Relaxed structures from a DFT study of interstitial Cu at the As core of the 90° Shockley partial in GaAs (F-43m)

They can include metastable forms and reference structures, such as a clean host or a free molecule. Learned potentials proposed many of the starting structures, and made any amorphous part.

The defect in the dipole's cell (As288CuGa288, charge -3), relaxed in r2SCAN:
577
Lattice="19.6274 -19.6999 0.0151 21.968 19.6999 -0.0305 0 0 16.0337" pbc="T T T"
Ga 22.723 -15.993 0.009
As 22.627 -13.536 0.01
Ga 17.999 -12.715 0.009
Ga 24.908 -12.669 0.006
As 10.977 -10.267 0.01
As 17.969 -10.254 0.01
As 24.882 -10.228 0.009
Ga 20.288 -9.436 0.014
Ga 27.187 -9.418 0
As 20.319 -6.979 0.021
As 27.207 -6.978 0.016
Ga 22.637 -6.151 0.024
Ga 29.517 -6.181 0.03
Ga 8.597 -6.121 0.011
Ga 15.698 -6.146 0.007
As 8.506 -3.662 0.014
As 15.823 -3.689 0.007
As 22.747 -3.696 0.037
As 29.556 -3.739 0.036
Ga 3.821 -2.866 0.006
Ga 18.185 -2.875 0.021
Ga 25.07 -2.865 0.045
As 18.518 -0.431 0.024
Ga 1.136 0.416 0.017
Ga 20.844 0.412 0.03
As 28.144 2.841 0.022
As 35.452 2.811 -0.016
As 21.14 2.862 0.021
As 14.355 3.002 0.001
Ga 30.576 3.575 0.03
Ga 16.64 3.748 0.013
Ga 23.48 3.691 0.03
As 30.594 6.078 -0.003
As 16.713 6.181 0.007
As 23.586 6.152 0.012
Ga 32.931 6.935 -0.02
Ga 19.007 6.989 0.003
Ga 25.919 6.966 0.016
As 12.134 9.429 -0.01
As 19.029 9.435 -0.007
As 25.95 9.431 -0.002
Ga 14.443 10.194 -0.003
Ga 21.326 10.262 -0.01
Ga 28.277 10.25 -0.002
As 14.427 12.619 0.005
As 28.251 12.718 -0.016
Ga 23.59 13.542 -0.021
Ga 31.877 -3.016 0.09
As 3.474 -0.414 0.076
As 25.333 -0.412 0.063
Ga 7.915 0.402 0.058
Ga 27.667 0.411 0.109
Ga 13.873 0.622 0.284
As 32.443 -0.63 0.479
Ga 11.634 0.616 1.314
As 34.703 -0.62 1.73
Ga 12.175 -6.055 1.943
As 12.236 -3.571 1.855
As 10.964 2.939 1.903
As 16.99 -16.823 2
Ga 19.287 -15.987 2.011
As 19.175 -13.532 2.011
As 26.049 -13.498 1.995
Ga 14.467 -12.752 2.007
Ga 21.479 -12.71 2.013
As 14.466 -10.267 2.006
As 21.446 -10.255 2.014
As 28.309 -10.245 2
Ga 30.616 -9.48 2.011
Ga 9.816 -9.4 2.019
Ga 16.798 -9.437 2.017
Ga 23.748 -9.418 2.018
As 30.605 -7.059 2.026
As 16.836 -6.969 2.027
As 23.78 -6.969 2.023
As 9.828 -6.904 2.011
Ga 32.913 -6.33 2.041
Ga 19.173 -6.156 2.028
Ga 26.089 -6.143 2.022
As 5.035 -3.672 2.018
As 19.294 -3.698 2.041
As 26.193 -3.694 2.037
Ga 35.13 -3.025 1.952
Ga 21.633 -2.863 2.043
Ga 14.677 -2.813 1.989
Ga 39.332 0.425 1.975
As 4.242 2.874 1.998
As 17.713 2.86 2.016
As 24.628 2.867 2.036
Ga 34.152 3.564 1.976
Ga 20.019 3.691 2.025
Ga 6.494 3.762 1.963
Ga 13.208 3.826 1.977
As 20.131 6.148 2.009
As 27.084 6.139 2.022
As 34.103 6.07 1.979
As 13.27 6.245 2.006
Ga 29.441 6.923 2.02
Ga 8.706 7.026 1.954
Ga 15.578 6.983 2.01
Ga 22.442 6.979 2.013
As 15.587 9.414 2.008
As 22.478 9.439 1.998
As 29.465 9.419 2
Ga 17.877 10.238 1.997
Ga 24.792 10.267 1.999
As 17.844 12.682 1.982
As 24.768 12.729 1.987
Ga 20.127 13.519 1.981
Ga 27.085 13.566 1.991
As 20.029 15.969 1.964
Ga 22.303 16.812 1.97
As 22.01 19.271 1.984
As 32.904 -3.929 2.081
Ga 28.515 -2.885 2.061
Ga 7.351 -2.791 2.061
As 15.194 -0.402 2.07
As 21.913 -0.413 2.062
As 28.797 -0.432 2.07
Ga 4.667 0.427 2.065
Ga 17.484 0.404 2.05
Ga 24.26 0.419 2.077
As 31.717 2.785 2.064
Ga 27.016 3.665 2.054
As 7.048 -0.335 2.205
Ga 31.158 0.379 2.25
As 11.746 -0.362 3.638
Ga 35.746 0.387 3.814
Ga 11.187 -2.752 3.915
As 38.136 -0.432 3.903
Ga 9.856 3.812 3.932
As 9.848 6.242 3.949
As 20.448 -16.823 4.013
Ga 22.736 -15.989 4.021
As 15.677 -13.551 4.006
As 22.626 -13.537 4.017
Ga 17.996 -12.722 4.013
Ga 24.915 -12.706 4.014
As 10.98 -10.269 4.017
As 17.973 -10.262 4.015
As 24.876 -10.259 4.018
Ga 13.3 -9.396 4.001
Ga 20.292 -9.438 4.019
Ga 27.171 -9.444 4.01
As 20.332 -6.982 4.023
As 27.175 -7.012 4.026
As 13.319 -6.905 3.984
Ga 29.474 -6.237 4.028
Ga 15.674 -6.115 4.028
Ga 22.65 -6.144 4.027
Ga 8.674 -6.007 4.021
As 36.252 -3.773 3.984
As 22.774 -3.693 4.034
As 15.764 -3.648 4.043
As 8.701 -3.498 4.028
Ga 3.798 -2.879 4.012
Ga 18.146 -2.857 4.04
Ga 25.099 -2.854 4.048
As 3.471 -0.422 4.018
Ga 1.158 0.422 3.997
As 35.418 2.837 3.963
As 14.279 2.87 3.965
As 21.145 2.866 4.03
As 7.574 3.003 3.994
Ga 16.579 3.675 4.011
Ga 23.486 3.699 4.034
Ga 37.744 3.685 3.963
As 16.686 6.127 4.009
As 30.598 6.08 4.044
As 23.595 6.163 4.017
Ga 32.935 6.932 3.992
Ga 12.139 7.029 4.009
Ga 18.986 6.955 4.011
Ga 25.929 6.987 4.018
As 19.018 9.407 3.998
As 12.133 9.452 4.013
As 25.971 9.458 4.002
Ga 14.447 10.197 4.019
Ga 21.316 10.245 4.001
Ga 28.305 10.293 3.997
As 14.43 12.618 4.03
As 21.283 12.699 3.986
As 28.31 12.78 3.989
Ga 16.695 13.484 3.987
Ga 23.582 13.528 3.988
As 23.473 15.982 3.977
Ga 18.865 16.814 3.954
As 29.513 -3.826 4.059
Ga 31.797 -3.024 4.057
As 18.476 -0.412 4.107
As 25.41 -0.413 4.059
Ga 14.041 0.396 4.056
Ga 20.814 0.416 4.076
As 28.159 2.812 4.067
Ga 30.573 3.578 4.091
Ga 27.798 0.335 4.171
Ga 8.079 0.616 4.293
As 31.417 -0.683 4.356
Ga 10.312 0.607 5.335
As 34.884 -0.478 5.87
Ga 39.281 0.411 5.923
As 10.94 2.93 5.913
As 16.964 -16.831 6.003
Ga 19.27 -16 6.014
As 19.164 -13.542 6.02
As 26.048 -13.494 6.031
Ga 14.498 -12.718 6.009
Ga 21.471 -12.718 6.023
As 21.438 -10.261 6.025
As 14.481 -10.245 6.002
As 28.315 -10.244 6.011
Ga 30.616 -9.455 6.031
Ga 9.816 -9.403 6.021
Ga 16.811 -9.431 6.017
Ga 23.741 -9.424 6.02
As 16.85 -6.97 6.016
As 23.77 -6.976 6.032
As 30.608 -7.031 6.037
As 9.826 -6.908 6.024
Ga 32.912 -6.277 6.043
Ga 19.186 -6.156 6.025
Ga 26.078 -6.152 6.033
Ga 12.17 -6.059 6.008
As 5.011 -3.703 6.008
As 19.31 -3.703 6.027
As 12.221 -3.571 6.008
Ga 21.65 -2.867 6.035
Ga 35.099 -2.937 5.971
Ga 7.313 -2.813 6.012
Ga 28.466 -2.832 6.041
As 21.958 -0.421 6.046
Ga 24.289 0.417 6.048
As 4.239 2.881 6.014
As 17.688 2.858 6.026
As 24.621 2.87 6.038
Ga 13.23 3.721 5.98
Ga 20.009 3.682 6.027
Ga 26.994 3.682 6.044
Ga 34.21 3.655 6.001
Ga 6.5 3.766 6.023
As 20.124 6.142 6.019
As 34.148 6.13 5.991
As 13.257 6.169 5.998
As 27.076 6.153 6.024
Ga 15.562 6.949 6.012
Ga 8.712 7.02 5.97
Ga 22.438 6.971 6.019
Ga 29.422 6.959 6.023
As 15.587 9.383 6.014
As 22.474 9.43 6.006
As 29.457 9.442 6.007
Ga 17.876 10.22 6
Ga 24.789 10.254 6.006
As 17.85 12.663 5.982
As 24.759 12.713 5.993
Ga 20.126 13.526 5.985
Ga 27.074 13.541 5.989
As 20.026 15.982 5.964
Ga 22.303 16.824 5.977
As 22.011 19.285 5.964
As 32.886 -3.86 6.056
As 26.178 -3.712 6.051
Ga 14.628 -2.785 6.068
As 28.987 -0.471 6.128
As 6.764 -0.402 6.096
Ga 4.489 0.418 6.054
Ga 17.291 0.415 6.098
As 31.894 2.772 6.077
As 14.902 -0.333 6.213
Ga 32.577 0.357 6.158
As 10.204 -0.386 7.641
Ga 35.967 0.377 7.843
Ga 10.814 -2.776 7.916
Ga 9.872 3.781 7.933
As 20.437 -16.826 8.022
Ga 22.724 -15.993 8.027
As 15.679 -13.539 8.018
As 22.627 -13.535 8.027
Ga 17.997 -12.716 8.025
Ga 24.908 -12.668 8.022
As 10.976 -10.269 8.027
As 17.968 -10.255 8.027
As 24.882 -10.228 8.026
Ga 13.306 -9.429 8.01
Ga 20.288 -9.436 8.03
Ga 27.185 -9.418 8.014
As 13.349 -6.952 7.99
As 20.32 -6.98 8.036
As 27.205 -6.978 8.032
Ga 22.638 -6.151 8.038
Ga 29.511 -6.18 8.044
Ga 8.597 -6.121 8.03
Ga 15.696 -6.147 8.023
As 36.252 -3.796 7.959
As 8.506 -3.662 8.033
As 15.82 -3.69 8.022
As 22.749 -3.7 8.049
As 29.548 -3.742 8.043
Ga 3.822 -2.867 8.024
Ga 18.181 -2.876 8.033
Ga 25.07 -2.861 8.045
As 18.509 -0.431 8.034
As 38.267 -0.441 7.96
Ga 27.686 0.347 7.987
Ga 1.137 0.416 8.032
Ga 20.832 0.413 8.031
As 28.133 2.814 8.037
As 35.446 2.812 7.982
As 7.631 2.884 8.003
As 21.138 2.863 8.034
As 14.355 3.002 8.018
Ga 30.547 3.571 8.037
Ga 16.64 3.747 8.029
Ga 23.479 3.692 8.038
Ga 37.747 3.699 7.987
As 30.59 6.076 8.01
As 9.842 6.215 7.969
As 16.713 6.181 8.024
As 23.585 6.153 8.027
Ga 32.926 6.932 7.996
Ga 12.138 6.998 7.999
Ga 19.007 6.988 8.021
Ga 25.919 6.967 8.03
As 12.132 9.427 8.009
As 19.029 9.434 8.012
As 25.95 9.432 8.015
Ga 14.444 10.186 8.013
Ga 21.326 10.262 8.008
Ga 28.277 10.251 8.016
As 14.429 12.608 8.016
As 21.29 12.715 7.993
As 28.251 12.719 8.002
Ga 16.699 13.467 7.979
Ga 23.591 13.541 7.996
As 23.489 15.996 7.983
Ga 18.867 16.794 7.97
Ga 31.863 -3.026 8.103
As 3.474 -0.414 8.093
As 25.327 -0.418 8.075
Ga 7.916 0.402 8.076
Ga 13.874 0.622 8.301
As 32.356 -0.627 8.414
Ga 11.636 0.616 9.332
As 34.71 -0.602 9.671
As 12.236 -3.573 9.873
As 10.965 2.938 9.921
As 16.985 -16.824 10.012
Ga 19.284 -15.988 10.026
As 19.173 -13.534 10.027
As 26.049 -13.498 10.011
Ga 14.459 -12.762 10.023
Ga 21.477 -12.711 10.029
As 14.461 -10.274 10.021
As 21.444 -10.257 10.031
As 28.308 -10.245 10.015
Ga 30.613 -9.479 10.029
Ga 9.816 -9.403 10.036
Ga 16.794 -9.443 10.033
Ga 23.747 -9.42 10.035
As 30.604 -7.056 10.041
As 16.832 -6.974 10.042
As 23.777 -6.972 10.039
As 9.828 -6.906 10.028
Ga 32.916 -6.343 10.047
Ga 19.168 -6.16 10.041
Ga 12.175 -6.057 9.96
Ga 26.086 -6.147 10.037
As 5.035 -3.672 10.036
As 26.18 -3.699 10.046
Ga 35.104 -3.013 9.957
Ga 21.623 -2.867 10.05
Ga 14.677 -2.814 10.006
Ga 39.317 0.424 9.975
As 4.242 2.874 10.016
As 17.713 2.859 10.033
As 24.619 2.866 10.047
Ga 34.131 3.537 9.983
Ga 20.02 3.689 10.04
Ga 27.008 3.661 10.049
Ga 6.494 3.762 9.98
Ga 13.209 3.825 9.995
As 20.131 6.147 10.026
As 27.081 6.137 10.036
As 34.095 6.052 9.991
As 13.271 6.244 10.024
Ga 29.438 6.918 10.033
Ga 8.705 7.026 9.97
Ga 15.579 6.982 10.028
Ga 22.442 6.979 10.029
As 15.588 9.414 10.027
As 22.477 9.439 10.015
As 29.464 9.416 10.017
Ga 17.876 10.242 10.015
Ga 24.792 10.267 10.017
As 17.841 12.686 10
As 24.768 12.729 10.004
Ga 20.125 13.521 9.996
Ga 27.085 13.566 10.009
As 20.024 15.971 9.977
Ga 22.299 16.813 9.984
As 21.999 19.271 9.992
As 32.888 -3.948 10.086
As 19.286 -3.702 10.054
Ga 28.498 -2.887 10.058
Ga 7.351 -2.791 10.079
As 15.195 -0.404 10.087
As 21.879 -0.416 10.066
As 28.716 -0.434 10.063
Ga 4.665 0.426 10.082
Ga 17.485 0.403 10.066
Ga 24.211 0.423 10.055
As 31.685 2.751 10.059
As 7.046 -0.335 10.223
Ga 31.035 0.343 10.207
As 11.748 -0.363 11.656
Ga 35.743 0.366 11.796
Ga 11.188 -2.753 11.933
As 32.386 -0.655 11.94
As 38.144 -0.431 11.918
Ga 9.857 3.813 11.949
As 20.445 -16.823 12.029
Ga 22.734 -15.989 12.037
As 15.672 -13.558 12.021
As 22.626 -13.537 12.034
Ga 17.991 -12.728 12.028
Ga 24.917 -12.703 12.03
As 10.979 -10.278 12.033
As 17.968 -10.267 12.031
As 24.88 -10.256 12.035
Ga 13.298 -9.4 12.017
Ga 20.287 -9.444 12.034
Ga 27.178 -9.436 12.025
As 20.324 -6.988 12.039
As 27.187 -7.001 12.041
As 13.318 -6.908 12
Ga 22.639 -6.152 12.04
Ga 29.492 -6.214 12.044
Ga 15.672 -6.117 12.044
Ga 8.675 -6.008 12.038
As 36.24 -3.752 11.995
As 22.752 -3.701 12.045
As 8.702 -3.498 12.046
Ga 3.795 -2.878 12.028
Ga 25.073 -2.869 12.049
As 3.463 -0.421 12.033
As 25.317 -0.418 12.045
Ga 1.147 0.421 12.009
As 35.408 2.821 11.97
As 14.281 2.869 11.983
As 21.142 2.865 12.047
As 7.574 3.004 12.01
Ga 16.581 3.674 12.03
Ga 23.482 3.699 12.046
Ga 37.734 3.677 11.975
As 16.686 6.127 12.028
As 9.848 6.244 11.966
As 23.594 6.163 12.034
Ga 32.935 6.92 12.006
Ga 12.14 7.031 12.026
Ga 18.986 6.955 12.028
Ga 25.929 6.986 12.032
As 19.018 9.408 12.015
As 12.134 9.455 12.029
As 25.971 9.457 12.019
Ga 14.448 10.202 12.037
Ga 21.315 10.245 12.018
Ga 28.305 10.291 12.014
As 14.431 12.623 12.046
As 21.281 12.701 12.002
As 28.311 12.779 12.006
Ga 16.691 13.5 12.003
Ga 23.58 13.529 12.004
As 23.471 15.984 11.991
Ga 18.862 16.818 11.967
As 29.509 -3.785 12.073
As 15.764 -3.651 12.06
Ga 31.801 -3.009 12.07
Ga 18.145 -2.859 12.056
As 18.471 -0.414 12.126
Ga 14.044 0.395 12.075
Ga 20.808 0.415 12.094
Ga 27.657 0.375 12.095
As 28.142 2.817 12.079
Ga 30.575 3.562 12.091
As 30.596 6.068 12.059
Ga 8.079 0.617 12.31
Cu 30.664 -0.554 13.415
Ga 10.312 0.607 13.351
As 34.96 -0.446 13.94
Ga 39.278 0.411 13.942
As 10.94 2.931 13.93
As 16.958 -16.833 14.018
Ga 19.266 -16.003 14.03
As 19.161 -13.546 14.036
As 26.049 -13.493 14.048
Ga 14.502 -12.717 14.026
Ga 21.467 -12.725 14.039
As 21.429 -10.271 14.041
As 14.482 -10.245 14.019
As 28.316 -10.241 14.028
Ga 30.617 -9.45 14.046
Ga 9.816 -9.406 14.036
Ga 16.811 -9.431 14.034
Ga 23.73 -9.441 14.037
As 16.849 -6.971 14.033
As 23.746 -6.999 14.048
As 9.827 -6.911 14.04
Ga 19.184 -6.157 14.043
Ga 26.05 -6.198 14.049
Ga 12.171 -6.06 14.024
As 5.009 -3.703 14.024
As 19.307 -3.704 14.045
As 12.222 -3.572 14.025
Ga 35.103 -2.918 13.998
Ga 7.312 -2.812 14.028
As 4.238 2.881 14.03
As 17.689 2.856 14.045
Ga 13.231 3.721 13.996
Ga 20.01 3.68 14.046
Ga 34.232 3.655 14.018
Ga 6.5 3.767 14.039
As 20.124 6.141 14.036
As 34.155 6.131 14.01
As 13.258 6.17 14.014
As 27.075 6.153 14.042
Ga 8.713 7.022 13.987
Ga 15.562 6.951 14.029
Ga 22.439 6.97 14.036
Ga 29.425 6.953 14.039
As 15.586 9.387 14.032
As 22.474 9.43 14.023
As 29.457 9.437 14.024
Ga 17.875 10.224 14.015
Ga 24.789 10.254 14.022
As 17.847 12.669 13.996
As 24.758 12.714 14.009
Ga 20.124 13.527 14.001
Ga 27.073 13.542 14.005
As 20.023 15.983 13.978
Ga 22.301 16.824 13.992
As 22.007 19.285 13.982
As 30.613 -7.023 14.053
Ga 32.917 -6.269 14.061
As 26.1 -3.769 14.066
As 32.889 -3.846 14.073
Ga 28.381 -2.962 14.076
Ga 21.646 -2.869 14.055
Ga 14.63 -2.786 14.086
As 28.556 -0.565 14.135
As 6.762 -0.401 14.111
As 21.95 -0.422 14.069
Ga 4.485 0.418 14.069
Ga 17.295 0.414 14.12
Ga 24.275 0.424 14.071
As 31.909 2.785 14.094
As 24.614 2.873 14.056
Ga 26.982 3.684 14.059
As 14.905 -0.334 14.232
Ga 32.665 0.399 14.276
As 10.203 -0.386 15.656
Ga 10.814 -2.776 15.932
Ga 9.872 3.783 15.949
As 20.435 -16.826 16.038
As 15.681 -13.538 16.036
Ga 13.309 -9.427 16.027
As 13.35 -6.951 16.008
As 36.259 -3.795 15.976
As 38.292 -0.442 15.997
Ga 35.996 0.371 15.955
As 7.631 2.884 16.018
Ga 37.752 3.699 16.008
As 9.842 6.216 15.985
Ga 12.139 6.999 16.014
As 21.29 12.715 16.009
Ga 16.701 13.468 15.997
As 23.488 15.997 15.999
Ga 18.875 16.793 15.991
